Relaxed crystal structures

NiRh4Si2 (R-3m), relaxed in r2SCAN:
{"group": "R-3m", "cell": {"a": 4.044, "c": 19.775}, "sites": [["Ni", "3a", 0, 0, 0], ["Rh", "6c", 0, 0, 0.1257], ["Rh", "6c", 0, 0, 0.3751], ["Si", "6c", 0, 0, 0.2471]]}

CoRh4Si2 (R-3m), relaxed in r2SCAN:
{"group": "R-3m", "cell": {"a": 4.053, "c": 19.956}, "sites": [["Co", "3a", 0, 0, 0], ["Rh", "6c", 0, 0, 0.1266], ["Rh", "6c", 0, 0, 0.3779], ["Si", "6c", 0, 0, 0.2464]]}
